Relaxed point defects in SrBaSiO4 (Pnma)

Each is one defect in a periodic cell, named by the atoms that it adds and removes. Nearby atoms may have rearranged, and its site needn't be the most stable one. Unless it was free, the lattice is the bulk crystal's, which may come from another functional.

O in place of one Si atom (Ba16O65Si15Sr16, charge -3, atomic moments summing to 0.9 μB), loosely relaxed in r2SCAN:
112
Lattice="0 -7.5833 -10.4791 0 7.5833 -10.4791 12.2574 -7.5833 0" pbc="T T T"
O 7.846 -4.358 -19.985
Ba 2.656 -1.939 -18.499
Ba 9.746 -5.709 -18.361
Sr 6.172 -3.801 -18.263
O 10.348 -8.211 -17.391
O 0.385 -1.963 -17.169
O 7.14 -5.714 -16.942
O 0.803 1.855 -16.877
O 6.542 -1.889 -16.772
O 4.239 -0.606 -16.669
O 4.285 -3.257 -16.65
Si 5.036 -1.912 -16.072
Ba 3.467 -5.687 -15.916
Sr 12.247 -7.572 -15.714
Sr 12.23 -3.885 -15.73
Sr 12.183 -11.393 -15.626
Ba 8.804 -1.89 -15.454
Si 7.274 -5.708 -15.322
O 8.032 -7.039 -14.713
O 8.078 -4.391 -14.742
O 5.768 -5.682 -14.617
O 5.165 -1.921 -14.45
O 11.21 -9.456 -14.325
O 11.866 -5.728 -14.096
O 1.876 -4.398 -14.124
O 1.917 0.516 -13.986
O 1.907 3.19 -13.994
Si 1.108 -5.726 -13.5
Si 1.12 1.85 -13.436
Sr 6.147 -7.581 -13.08
Sr 6.246 -3.781 -13.099
Ba 2.66 -2.015 -13.073
Sr 6.058 0.013 -13.127
Ba 9.615 -5.709 -12.861
Si 11.076 -9.456 -12.7
Si 11.164 -1.944 -12.671
O 10.23 -10.743 -12.152
O 10.34 -8.119 -12.075
O 10.408 -3.291 -12.084
O 10.299 -0.67 -12.143
O 0.312 -1.928 -12.028
O 0.393 5.696 -11.952
O 1.073 -5.737 -11.891
O 0.983 1.851 -11.802
O 7.093 -5.708 -11.671
O 6.57 -9.523 -11.624
O 6.659 -1.827 -11.622
O 6.827 1.885 -11.643
O 4.327 -8.172 -11.487
O 4.504 -3.258 -11.534
O 4.304 -0.614 -11.379
Si 5.088 -9.494 -10.876
Si 5.176 -1.922 -10.871
Ba 3.477 1.867 -10.68
Ba 3.433 -5.672 -10.607
Sr 12.178 -11.476 -10.479
Sr 0.048 -0.091 -10.454
Sr 0.025 3.777 -10.47
Sr 0.052 -7.503 -10.37
Ba 8.771 -9.538 -10.233
Ba 8.831 -1.832 -10.218
O 10.766 -13.337 -10.095
Si 7.234 -5.699 -10.045
O 2.231 -3.268 -10.048
Si 7.057 1.886 -10.027
O 8.017 -7.032 -9.468
O 8.037 -4.373 -9.48
O 7.847 0.549 -9.502
O 5.278 -9.494 -9.254
O 5.751 -5.691 -9.319
O 2.174 -7.349 -9.17
O 5.346 -1.944 -9.247
O 5.598 1.887 -9.229
O 11.267 -9.458 -9.05
O 11.84 -5.727 -8.983
O 1.89 -4.18 -8.966
O 11.338 -1.983 -9.049
O 1.883 0.564 -8.79
O 1.867 3.19 -8.813
Si 1.061 1.877 -8.238
Ba 2.665 -1.843 -7.958
Sr 6.095 -7.594 -7.832
Sr 6.146 -3.816 -7.813
Sr 6.168 -0.022 -7.799
Ba 9.599 -5.714 -7.649
Si 11.137 -9.479 -7.429
Si 11.165 -1.957 -7.43
O 10.329 -10.8 -6.882
O 10.337 -8.16 -6.83
O 10.352 -3.27 -6.839
O 0.366 -1.885 -6.704
O 0.876 1.885 -6.614
O 7.123 -5.721 -6.456
O 6.544 -1.926 -6.304
O 4.248 -3.217 -6.173
O 4.296 -0.556 -6.15
Ba 3.258 -5.724 -5.593
Si 5.052 -1.907 -5.59
Sr 12.188 -7.602 -5.174
Ba 8.785 -1.93 -5
Si 7.213 -5.708 -4.819
O 7.975 -7.038 -4.219
O 5.682 -5.696 -4.181
O 7.98 -4.374 -4.238
O 5.188 -1.898 -3.968
O 11.324 -9.537 -3.818
O 1.878 0.541 -3.667
O 11.83 -5.717 -3.647
Ba 2.65 -1.896 -2.748
Sr 6.093 -3.827 -2.642
Ba 9.605 -5.732 -2.033
O 4.254 -3.23 -0.932

O in place of one Si atom (Ba16O65Si15Sr16, charge -5, atomic moments summing to 0.8 μB), loosely relaxed in r2SCAN:
112
Lattice="0 -7.5833 -10.4791 0 7.5833 -10.4791 12.2574 -7.5833 0" pbc="T T T"
O 7.902 -4.376 -19.991
Ba 2.646 -1.93 -18.606
Ba 9.87 -5.691 -18.283
Sr 6.221 -3.755 -18.273
O 10.267 -8.269 -17.462
O 0.376 -1.9 -17.236
O 0.191 1.864 -17.065
O 6.997 -5.655 -16.957
O 6.51 -1.833 -16.766
O 4.3 -3.274 -16.7
O 4.188 -0.611 -16.722
Si 4.987 -1.906 -16.095
Ba 3.533 -5.697 -15.858
Sr 12.161 -7.592 -15.693
Sr 12.24 -3.859 -15.645
Si 7.239 -5.683 -15.355
Ba 8.749 -1.866 -15.425
O 8.149 -6.963 -14.916
O 7.985 -4.335 -14.762
O 11.077 -9.596 -14.49
O 5.805 -5.795 -14.531
O 5.09 -1.93 -14.469
O 11.911 -5.735 -14.051
O 1.848 -4.296 -14.11
O 1.905 0.487 -14.043
O 1.936 3.167 -13.949
Si 1.112 -5.623 -13.462
Si 1.172 1.814 -13.405
Sr 6.119 -3.84 -13.081
Sr 6.02 -0.021 -13.138
Sr 6.619 -7.666 -12.974
Ba 9.627 -5.73 -12.999
Si 10.725 -9.445 -12.9
Ba 2.443 -1.955 -12.816
O 9.488 -8.39 -12.67
Si 11.055 -1.982 -12.691
O 10.247 -10.842 -12.188
O 12.096 -9.019 -12.16
O 10.307 -3.323 -12.102
O 10.23 -0.687 -12.13
O 0.284 5.617 -12.016
O 1.081 -5.564 -11.849
O 1.068 1.768 -11.766
O 7.318 -5.601 -11.705
O 6.809 1.901 -11.658
O 6.661 -9.719 -11.602
O 6.611 -1.884 -11.646
O 4.694 -8.061 -11.474
O 4.414 -3.272 -11.445
O 4.334 -0.58 -11.396
Si 5.138 -1.922 -10.868
Si 5.225 -9.472 -10.842
Sr 12.124 -11.312 -10.595
Ba 3.518 1.9 -10.627
Sr 0.008 3.717 -10.483
Ba 3.439 -5.752 -10.396
O 1.75 -2.322 -10.293
Ba 8.79 -9.585 -10.247
Ba 8.749 -1.901 -10.183
Sr 0.387 -0.277 -10.198
O 10.846 -13.225 -10.089
O 2.176 -8.071 -10.095
Si 7.385 -5.683 -10.078
Si 7.083 1.895 -10.041
O 8.169 -7.034 -9.532
O 5.887 -5.762 -9.462
O 7.854 0.539 -9.539
O 8.118 -4.373 -9.409
O 5.333 -1.918 -9.252
O 5.405 -9.45 -9.223
O 5.634 1.926 -9.231
O 11.303 -2.01 -9.104
O 11.143 -9.457 -8.983
O 11.959 -5.817 -8.926
O 1.873 3.234 -8.798
O 2.108 0.624 -8.617
Si 1.166 1.888 -8.168
O 3.545 -4.823 -8.048
Ba 2.745 -2.168 -7.97
Sr 6.075 -7.524 -7.831
Sr 5.832 -3.945 -7.819
Sr 6.11 -0.016 -7.821
Ba 9.639 -5.726 -7.646
Si 11.147 -1.973 -7.482
Si 11.097 -9.472 -7.359
O 10.407 -3.321 -6.891
O 10.257 -10.753 -6.778
O 10.388 -8.119 -6.724
O 0.368 -1.933 -6.722
O 0.953 1.916 -6.549
O 7.154 -5.733 -6.449
O 6.466 -1.963 -6.404
O 4.29 -0.533 -6.119
O 4.209 -3.169 -5.783
Ba 3.302 -5.671 -5.6
Si 5.081 -1.833 -5.498
Sr 12.221 -3.804 -5.209
Ba 8.682 -1.94 -5.096
Sr 0.031 -0.034 -5.142
Si 7.198 -5.716 -4.815
O 7.97 -7.021 -4.177
O 5.651 -5.752 -4.221
O 7.916 -4.373 -4.204
O 5.455 -1.708 -3.919
O 11.204 -9.529 -3.838
O 11.842 -5.699 -3.63
O 1.905 0.636 -3.576
Sr 5.946 -3.823 -2.715
Ba 2.672 -1.596 -2.32
Ba 9.541 -5.726 -2.087
O 4.257 -3.141 -0.84
Sr 12.208 -7.559 -0.008

Ba in place of one O atom (Ba17O63Si16Sr16, charge +2), loosely relaxed in r2SCAN:
112
Lattice="0 -7.5833 -10.4791 0 7.5833 -10.4791 12.2574 -7.5833 0" pbc="T T T"
Sr 0.024 -0.041 -20.918
O 8.037 -4.357 -20.042
Ba 2.589 -2.162 -18.439
Sr 6.175 -3.842 -18.332
Ba 9.579 -5.676 -18.167
O 10.381 -8.101 -17.403
O 0.4 -1.852 -17.242
O 1.161 1.957 -17.175
O 7.057 -5.734 -16.917
O 4.256 -3.225 -16.689
O 6.665 -2.107 -16.687
O 4.468 -0.57 -16.712
Si 5.124 -1.948 -16.095
Ba 3.452 -5.715 -15.881
Sr 0.018 0.072 -15.789
Sr 0.005 -3.715 -15.691
Si 7.184 -5.752 -15.292
Ba 8.964 -2.169 -15.138
O 7.966 -7.074 -14.707
O 8.003 -4.454 -14.693
O 5.689 -5.713 -14.574
O 5.188 -1.929 -14.467
O 11.378 -9.401 -14.333
O 11.865 -5.624 -14.313
O 1.868 0.587 -14.118
O 1.907 3.226 -14.055
O 1.858 -4.382 -13.974
Si 0.963 -5.693 -13.528
Si 1.068 1.905 -13.533
Ba 2.635 -1.841 -13.338
Sr 6.158 -0.006 -13.175
Sr 6.121 -7.596 -13.064
Sr 6.15 -3.82 -13.065
Ba 9.644 -5.729 -12.927
Si 11.186 -9.465 -12.713
Si 11.275 -1.866 -12.737
O 10.393 -3.181 -12.276
O 10.341 -10.783 -12.194
O 10.443 -0.552 -12.199
O 10.393 -8.15 -12.113
O 0.4 -1.941 -11.951
O 0.709 -5.704 -11.909
O 0.869 1.849 -11.916
O 0.461 5.682 -11.944
O 7.084 1.879 -11.753
O 7.208 -5.752 -11.74
O 6.456 -9.519 -11.596
O 6.547 -1.87 -11.63
O 4.272 -0.509 -11.556
O 4.228 -3.138 -11.523
O 4.237 -8.118 -11.274
Ba 3.23 -5.447 -11.138
Si 4.964 -9.568 -10.906
Si 5.042 -1.826 -10.94
Ba 3.47 1.887 -10.743
Sr 12.254 -3.832 -10.571
Sr 12.256 -7.635 -10.467
Sr 12.095 -11.388 -10.445
Ba 8.712 -9.442 -10.396
Ba 8.811 -1.844 -10.371
Si 7.063 -5.61 -10.099
Si 7.231 1.897 -10.127
O 8.025 -4.33 -9.547
O 8.025 0.578 -9.533
O 5.736 1.906 -9.414
O 5.077 -9.7 -9.282
O 7.671 -6.994 -9.325
O 5.15 -1.819 -9.313
O 11.1 -9.516 -9.087
O 11.3 -1.949 -9.094
O 11.854 -5.705 -9.014
O 1.928 -4.349 -9.017
O 11.936 -13.324 -8.923
O 2.061 -6.98 -8.902
O 1.873 3.183 -8.936
O 1.879 0.549 -8.844
Ba 4.735 -7.238 -8.633
Si 1.215 -5.67 -8.324
Si 1.092 1.882 -8.3
Ba 2.653 -1.89 -8.067
Sr 6.121 -3.685 -7.935
Sr 6.119 0.021 -7.884
Ba 9.666 -5.358 -7.828
Si 11.025 -9.481 -7.46
Si 11.162 -1.85 -7.472
Sr 7.705 -7.776 -7.002
O 10.146 -8.179 -6.905
O 10.335 -10.812 -6.771
O 10.378 -3.148 -6.832
O 0.297 -1.803 -6.846
O 0.946 1.972 -6.678
O 7.082 -5.488 -6.505
O 6.526 -1.88 -6.376
O 4.239 -3.212 -6.229
O 4.226 -0.563 -6.222
Si 5.035 -1.882 -5.65
Sr 12.186 -7.518 -5.333
Ba 3.523 -5.671 -5.339
Sr 0.147 -3.752 -5.331
Ba 8.784 -1.865 -5.025
Si 7.245 -5.596 -4.879
O 8.007 -7.033 -4.536
O 8.07 -4.352 -4.219
O 5.779 -5.656 -4.138
O 5.189 -1.886 -4.025
O 11.525 -9.444 -3.875
O 11.78 -5.642 -3.841
O 1.789 0.577 -3.589
Ba 2.626 -1.883 -2.902
Sr 6.132 -3.788 -2.639
Ba 9.614 -5.669 -2.412
O 4.151 -3.219 -1.116

Ba in place of one O atom (Ba17O63Si16Sr16, charge +4), relaxed in r2SCAN:
112
Lattice="0 -7.5833 -10.4791 0 7.5833 -10.4791 12.2574 -7.5833 0" pbc="T T T"
O 8.014 -4.361 -20.034
Ba 2.606 -2.153 -18.606
Sr 6.137 -3.833 -18.335
Ba 9.573 -5.674 -18.154
O 10.402 -8.084 -17.372
O 0.439 -1.829 -17.321
O 7.045 -5.725 -16.941
O 4.538 -0.548 -16.871
O 4.175 -3.191 -16.728
O 6.633 -2.192 -16.572
Si 5.059 -1.932 -16.126
Ba 3.415 -5.707 -15.909
Sr 0.113 0.081 -15.852
Sr 0.13 -3.636 -15.688
Ba 8.855 -9.426 -15.448
Si 7.169 -5.74 -15.32
Ba 9.04 -2.18 -15.087
O 7.939 -7.061 -14.714
O 7.989 -4.453 -14.705
O 5.667 -5.699 -14.607
O 5.007 -1.834 -14.497
O 11.92 -5.623 -14.384
O 11.441 -9.347 -14.325
O 1.903 0.582 -14.087
O 1.947 3.218 -14.019
O 1.829 -4.386 -13.9
Si 0.875 -5.687 -13.547
Si 1.085 1.901 -13.529
Sr 6.071 -7.603 -13.15
Sr 6.076 -3.737 -13.231
Ba 2.586 -1.827 -13.206
Ba 9.741 -5.745 -13.12
Sr 6.109 -0.003 -13.132
Si 11.174 -9.441 -12.718
Si 11.283 -1.898 -12.739
O 10.305 -10.769 -12.26
O 10.366 -3.206 -12.314
O 10.423 -0.578 -12.253
O 10.348 -8.136 -12.125
O 0.525 -5.704 -11.946
O 0.35 -1.936 -11.893
O 0.805 1.84 -11.924
O 0.424 5.656 -11.875
O 7.077 1.9 -11.765
O 7.129 -5.663 -11.66
O 6.577 -1.925 -11.676
O 6.475 -9.453 -11.637
O 4.337 -3.289 -11.435
O 4.278 -0.621 -11.436
Ba 3.05 -5.502 -11.322
O 4.32 -7.979 -11.234
Si 5.028 -9.443 -10.858
Si 5.113 -1.931 -10.898
Ba 3.419 1.885 -10.736
Sr 12.148 -3.865 -10.529
Sr 12.027 -11.394 -10.428
Ba 8.716 -9.558 -10.439
Sr 12.18 -7.632 -10.428
Ba 8.816 -1.776 -10.4
Sr 12.206 -0.04 -10.425
Si 7.645 -5.679 -10.181
Si 7.208 1.902 -10.135
O 8.002 0.581 -9.548
O 8.14 -4.386 -9.426
O 5.708 1.914 -9.429
O 7.616 -7.011 -9.33
O 5.314 -1.948 -9.279
O 5.228 -9.482 -9.229
O 11.017 -9.521 -9.074
O 1.945 -4.352 -9.106
O 11.221 -1.942 -9.092
O 2.092 -6.974 -8.982
O 11.766 -5.722 -8.955
O 1.806 3.171 -8.954
O 11.956 -13.326 -8.898
O 1.826 0.547 -8.843
Ba 4.74 -7.054 -8.641
Si 1.258 -5.664 -8.369
Si 1.039 1.876 -8.293
Ba 2.682 -1.898 -8.146
Sr 6.106 0.033 -7.888
Sr 6.258 -3.608 -7.754
Si 11.163 -1.833 -7.468
Si 11.012 -9.496 -7.446
Ba 9.833 -5.444 -7.362
Sr 7.651 -7.911 -6.979
O 0.312 -1.817 -6.907
O 10.153 -8.194 -6.845
O 10.419 -3.126 -6.767
O 10.352 -10.828 -6.731
O 1.278 -5.619 -6.742
O 0.897 1.974 -6.671
O 6.958 -5.618 -6.558
O 4.285 -3.219 -6.266
O 6.529 -1.823 -6.291
O 4.19 -0.564 -6.236
Si 4.999 -1.863 -5.633
Sr 0.231 -3.751 -5.379
Ba 3.541 -5.674 -5.301
Sr 0.032 0.002 -5.328
Si 7.193 -5.651 -4.92
O 7.977 -7.074 -4.587
O 8.045 -4.38 -4.364
O 5.771 -5.676 -4.112
O 11.755 -5.626 -3.958
O 5.093 -1.887 -4.006
O 11.613 -9.486 -3.862
O 1.757 0.587 -3.528
Ba 2.586 -1.902 -2.806
Sr 6.098 -3.777 -2.635
Ba 9.609 -5.673 -2.489
O 4.163 -3.11 -0.965

Ba in place of one O atom (Ba17O63Si16Sr16, charge -2), loosely relaxed in r2SCAN:
112
Lattice="0 -7.5833 -10.4791 0 7.5833 -10.4791 12.2574 -7.5833 0" pbc="T T T"
O 8.038 -4.359 -20.093
Ba 2.77 -1.868 -18.601
Sr 6.137 -3.875 -18.324
Ba 9.563 -5.72 -18.131
O 0.478 -1.757 -17.363
O 10.391 -8.129 -17.334
O 1.072 1.859 -17.169
O 7.168 -5.738 -16.983
O 4.183 -3.221 -16.708
O 4.661 -0.582 -16.714
O 6.674 -2.282 -16.536
Si 5.107 -2.024 -16.046
Sr 0.211 -3.654 -15.79
Sr 0.03 0.058 -15.763
Ba 3.481 -5.688 -15.624
Si 7.302 -5.761 -15.354
Ba 8.978 -2.172 -15.112
O 8.02 -7.127 -14.797
O 5.817 -5.668 -14.689
O 8.13 -4.498 -14.72
O 11.934 -5.582 -14.374
O 5.063 -2.022 -14.413
O 11.547 -9.44 -14.286
O 1.89 0.588 -14.105
O 1.966 3.227 -14.063
O 1.696 -4.37 -13.822
Si 0.71 -5.659 -13.523
Si 1.11 1.93 -13.544
Ba 2.575 -1.787 -13.265
Sr 6.095 -0.033 -13.23
Sr 6.008 -7.527 -13.111
Ba 9.724 -5.758 -13.001
Sr 6.105 -3.99 -12.9
Si 11.266 -1.892 -12.792
Si 11.228 -9.491 -12.685
O 10.26 -3.138 -12.477
O 10.469 -0.548 -12.275
O 10.287 -10.756 -12.216
O 10.45 -8.153 -12.141
O 0.235 -5.653 -11.957
O 0.82 1.863 -11.931
O 0.354 5.531 -11.863
O 0.373 -1.989 -11.791
O 7.054 1.857 -11.778
O 7.396 -6.047 -11.668
O 6.378 -9.451 -11.642
O 6.509 -1.861 -11.62
O 4.275 -0.459 -11.565
O 4.256 4.168 -11.511
O 4.166 -3.055 -11.427
O 3.962 -8.404 -11.231
Ba 2.758 -5.09 -11.171
Si 4.939 -9.671 -10.872
Si 5.024 -1.764 -10.905
Ba 3.433 1.872 -10.707
Ba 8.636 -9.333 -10.477
Sr 11.895 -3.974 -10.468
Sr 12.249 -0.084 -10.464
Sr 12.132 -7.562 -10.377
Ba 8.78 -1.898 -10.421
Sr 11.782 -11.376 -10.295
O 9.573 -5.145 -10.296
Si 7.95 -5.52 -10.184
Si 7.235 1.876 -10.151
Ba 5.222 -6.781 -9.623
O 8.071 0.568 -9.588
O 5.763 1.855 -9.4
O 5.239 -9.641 -9.265
O 5.143 -1.744 -9.282
O 7.915 -6.943 -9.213
O 10.898 -9.414 -9.056
O 11.194 -1.908 -9.105
O 1.997 -6.84 -9.03
O 11.817 -13.423 -8.916
O 1.543 -4.174 -8.867
O 1.909 3.275 -8.873
O 11.968 -5.748 -8.761
O 1.981 0.593 -8.839
Si 1.095 -5.655 -8.317
Si 1.25 1.927 -8.208
Ba 2.656 -1.874 -8.083
Sr 6.106 -3.688 -7.91
Sr 6.166 -0.026 -7.826
Ba 9.753 -5.497 -7.572
Si 11.19 -1.837 -7.48
Si 10.924 -9.45 -7.427
Sr 7.262 -7.766 -6.982
O 0.235 -1.741 -6.924
O 10.357 -10.85 -6.771
O 10.048 -8.202 -6.771
O 10.549 -3.184 -6.787
O 1.192 1.957 -6.575
O 7.157 -5.395 -6.462
O 6.381 -1.911 -6.214
O 4.171 -0.471 -6.163
O 4.022 -3.11 -6.12
Ba 3.59 -5.705 -5.578
Si 4.879 -1.83 -5.55
Sr 12.229 -7.507 -5.362
Sr 0.244 -3.731 -5.396
Ba 8.769 -1.931 -5.108
Si 7.251 -5.569 -4.845
O 7.945 -7.04 -4.52
O 5.756 -5.622 -4.165
O 8.07 -4.349 -4.143
O 11.646 -5.552 -4.022
O 11.658 -9.436 -3.903
O 4.999 -1.835 -3.924
O 1.55 0.584 -3.462
Ba 2.544 -1.906 -2.775
Sr 6.09 -3.764 -2.66
Ba 9.607 -5.66 -2.378

Ba in place of one O atom (Ba17O63Si16Sr16, charge +3, atomic moments summing to 0.4 μB), loosely relaxed in r2SCAN:
112
Lattice="0 -7.5833 -10.4791 0 7.5833 -10.4791 12.2574 -7.5833 0" pbc="T T T"
O 8.03 -4.358 -20.04
Ba 2.601 -2.156 -18.519
Sr 6.162 -3.838 -18.334
Ba 9.578 -5.678 -18.162
O 10.386 -8.1 -17.382
O 0.423 -1.837 -17.284
O 1.218 1.961 -17.198
O 7.061 -5.733 -16.928
O 4.51 -0.564 -16.804
O 4.221 -3.214 -16.712
O 6.656 -2.159 -16.621
Si 5.094 -1.944 -16.111
Ba 3.435 -5.713 -15.892
Sr 0.06 0.074 -15.814
Sr 0.083 -3.68 -15.695
Si 7.184 -5.749 -15.306
Ba 9.005 -2.17 -15.111
O 7.959 -7.07 -14.709
O 8.003 -4.455 -14.699
O 5.683 -5.709 -14.594
O 5.087 -1.883 -14.482
O 11.424 -9.387 -14.33
O 11.876 -5.623 -14.344
O 1.875 0.585 -14.098
O 1.914 3.223 -14.036
O 1.855 -4.388 -13.92
Si 0.919 -5.691 -13.533
Si 1.063 1.904 -13.531
Ba 2.61 -1.83 -13.268
Sr 6.109 -3.78 -13.153
Sr 6.135 -0.007 -13.153
Sr 6.102 -7.597 -13.106
Ba 9.675 -5.735 -12.999
Si 11.186 -9.46 -12.717
Si 11.285 -1.875 -12.741
O 10.381 -3.186 -12.308
O 10.324 -10.781 -12.23
O 10.437 -0.559 -12.233
O 10.374 -8.148 -12.129
O 0.611 -5.705 -11.923
O 0.377 -1.944 -11.914
O 0.826 1.847 -11.918
O 0.445 5.67 -11.904
O 7.086 1.89 -11.76
O 7.148 -5.702 -11.705
O 6.562 -1.903 -11.654
O 6.47 -9.486 -11.625
O 4.275 -3.209 -11.481
O 4.277 -0.561 -11.496
O 4.285 -8.047 -11.25
Ba 3.124 -5.474 -11.235
Si 5.003 -9.505 -10.884
Si 5.076 -1.878 -10.919
Ba 3.449 1.881 -10.745
Sr 12.198 -3.847 -10.547
Sr 12.053 -11.391 -10.43
Ba 8.711 -9.496 -10.422
Sr 12.215 -7.633 -10.447
Ba 8.813 -1.811 -10.395
Sr 12.236 -0.04 -10.427
Si 7.303 -5.622 -10.106
Si 7.223 1.9 -10.133
O 8.111 -4.354 -9.487
O 8.017 0.58 -9.542
O 5.726 1.912 -9.423
O 5.165 -9.582 -9.256
O 7.663 -7.009 -9.326
O 5.231 -1.884 -9.296
O 11.052 -9.515 -9.081
O 1.93 -4.346 -9.062
O 11.252 -1.947 -9.09
O 11.822 -5.714 -8.979
O 1.848 3.178 -8.951
O 11.942 -13.325 -8.904
O 2.075 -6.973 -8.949
O 1.863 0.548 -8.855
Ba 4.742 -7.125 -8.642
Si 1.235 -5.665 -8.347
Si 1.08 1.878 -8.3
Ba 2.668 -1.89 -8.108
Sr 6.173 -3.659 -7.851
Sr 6.113 0.029 -7.887
Ba 9.741 -5.406 -7.618
Si 11.017 -9.485 -7.453
Si 11.163 -1.845 -7.467
Sr 7.675 -7.843 -6.979
O 10.151 -8.181 -6.873
O 0.305 -1.81 -6.879
O 10.34 -10.816 -6.752
O 10.408 -3.146 -6.794
O 0.947 1.97 -6.677
O 6.998 -5.557 -6.527
O 6.531 -1.859 -6.337
O 4.261 -3.216 -6.248
O 4.213 -0.563 -6.232
Si 5.019 -1.873 -5.644
Sr 0.181 -3.753 -5.356
Sr 12.241 -7.544 -5.337
Ba 3.531 -5.679 -5.32
Ba 8.822 -1.858 -4.994
Si 7.205 -5.624 -4.895
O 7.983 -7.051 -4.558
O 8.044 -4.363 -4.291
O 5.763 -5.668 -4.115
O 5.139 -1.881 -4.017
O 11.583 -9.458 -3.871
O 11.773 -5.631 -3.902
O 1.776 0.58 -3.551
Ba 2.604 -1.895 -2.855
Sr 6.114 -3.784 -2.637
Ba 9.61 -5.671 -2.467
O 4.158 -3.165 -1.037

Sr in place of one O atom (Ba16O63Si16Sr17, charge +2), loosely relaxed in r2SCAN:
112
Lattice="0 -7.5833 -10.4791 0 7.5833 -10.4791 12.2574 -7.5833 0" pbc="T T T"
Sr 0.075 -0.054 -20.928
O 8.038 -4.367 -20.04
Ba 2.59 -2.122 -18.472
Sr 6.186 -3.855 -18.321
Ba 9.61 -5.687 -18.196
O 10.371 -8.117 -17.407
O 0.402 -1.846 -17.235
O 1.163 1.958 -17.16
O 7.111 -5.751 -16.92
O 4.678 -0.518 -16.921
O 4.241 -3.161 -16.722
O 6.715 -2.183 -16.627
Si 5.153 -1.907 -16.152
Ba 3.434 -5.696 -15.901
Sr 12.246 -7.506 -15.779
Sr 12.256 -11.299 -15.681
Si 7.199 -5.76 -15.293
Ba 8.99 -2.177 -15.146
O 7.957 -7.085 -14.68
O 8.014 -4.467 -14.675
O 5.688 -5.705 -14.611
O 5.111 -1.817 -14.526
O 11.362 -9.403 -14.313
O 11.86 -5.617 -14.292
O 1.865 0.578 -14.147
O 1.921 3.216 -14.068
O 1.864 -4.375 -13.984
Si 0.977 -5.687 -13.52
Si 1.08 1.899 -13.542
Ba 2.62 -1.84 -13.307
Sr 6.149 0.023 -13.176
Sr 6.08 -7.58 -13.064
Sr 6.113 -3.791 -13.124
Ba 9.618 -5.732 -12.897
Si 11.172 -9.468 -12.692
Si 11.281 -1.874 -12.723
O 10.39 -3.185 -12.263
O 10.333 -10.785 -12.167
O 10.468 -0.557 -12.166
O 10.382 -8.149 -12.09
O 0.74 -5.701 -11.9
O 0.389 -1.948 -11.936
O 0.902 1.834 -11.92
O 0.471 5.657 -11.937
O 7.092 -5.731 -11.72
O 6.556 -1.864 -11.66
O 7.06 1.889 -11.746
O 6.447 -9.513 -11.61
O 4.244 -3.131 -11.535
O 4.282 -0.505 -11.54
O 4.236 -8.114 -11.224
Ba 3.267 -5.424 -11.082
Si 4.967 -9.572 -10.897
Si 5.06 -1.825 -10.943
Ba 3.476 1.883 -10.72
Sr 0.001 3.733 -10.571
Sr 0.005 -0.058 -10.459
Sr 12.096 -11.397 -10.426
Ba 8.69 -9.449 -10.378
Ba 8.799 -1.871 -10.358
Si 6.955 -5.63 -10.074
Si 7.225 1.889 -10.123
O 7.952 -4.385 -9.525
O 8.03 0.568 -9.549
O 5.739 1.896 -9.391
O 5.102 -9.704 -9.274
O 7.49 -7.049 -9.314
O 5.184 -1.831 -9.318
O 11.087 -9.517 -9.086
O 11.317 -1.949 -9.097
O 11.846 -5.711 -9.013
O 1.917 -4.311 -8.997
O 11.993 -13.372 -8.925
O 2.193 -6.933 -8.856
O 1.861 3.194 -8.917
Sr 4.759 -7.365 -8.784
O 1.879 0.56 -8.833
Si 1.263 -5.663 -8.307
Si 1.081 1.886 -8.291
Ba 2.658 -1.873 -8.066
Sr 6.082 -3.707 -7.901
Sr 6.137 0.004 -7.877
Ba 9.646 -5.379 -7.828
Si 11.007 -9.479 -7.46
Si 11.166 -1.86 -7.475
Sr 7.591 -7.762 -6.969
O 10.093 -8.196 -6.912
O 10.348 -10.828 -6.772
O 10.387 -3.166 -6.845
O 0.278 -1.777 -6.845
O 0.924 1.969 -6.67
O 7.181 -5.424 -6.471
O 6.512 -1.889 -6.352
O 4.208 -3.198 -6.209
O 4.226 -0.549 -6.224
Si 5.017 -1.872 -5.638
Ba 3.545 -5.704 -5.392
Sr 12.159 -7.506 -5.319
Sr 0.16 -3.748 -5.332
Ba 8.784 -1.877 -5.026
Si 7.284 -5.568 -4.847
O 8.02 -7.018 -4.504
O 5.791 -5.636 -4.162
O 8.088 -4.335 -4.146
O 5.16 -1.87 -4.013
O 11.538 -9.443 -3.859
O 11.782 -5.634 -3.814
O 1.791 0.58 -3.598
Ba 2.62 -1.892 -2.909
Sr 6.105 -3.785 -2.638
Ba 9.617 -5.67 -2.373
O 4.137 -3.215 -1.099
